Relaxed surfaces of VLiO4H2 (C2)

Miller indices refer to the conventional cell with roughly a = 8.9 Å, b = 4.4 Å, c = 4.4 Å, beta = 97.7°. A slab's termination, or an adsorbate's site, needn't be the most stable one. Unless it was free, the lattice is the bulk crystal's, which may come from another functional.

A (100) slab (6 H, 3 Li, 12 O and 3 V atoms), relaxed in r2SCAN+rVV10:
24
Lattice="4.4095 0 0 0 4.4187 0 0 0 26.9363" pbc="T T F"
H 1.598 1.672 7.548
O 1.056 1.129 8.138
O 3.352 3.062 8.243
V 4.328 2.128 9.158
Li 2.171 4.32 9.166
O 3.425 1.09 10.058
O 0.937 3.2 10.183
H 1.189 2.784 11.047
H 3.446 0.373 11.574
O 1.229 2.015 12.54
O 3.218 4.4 12.456
V 2.168 1.033 13.468
Li 0.003 3.243 13.468
O 1.229 0.051 14.396
O 3.218 2.085 14.48
H 3.446 1.693 15.362
H 1.189 3.701 15.89
O 0.937 3.285 16.754
O 3.425 0.977 16.878
Li 2.171 2.165 17.771
V 4.328 4.357 17.778
O 3.352 3.423 18.693
O 1.056 0.938 18.799
H 1.598 0.394 19.389
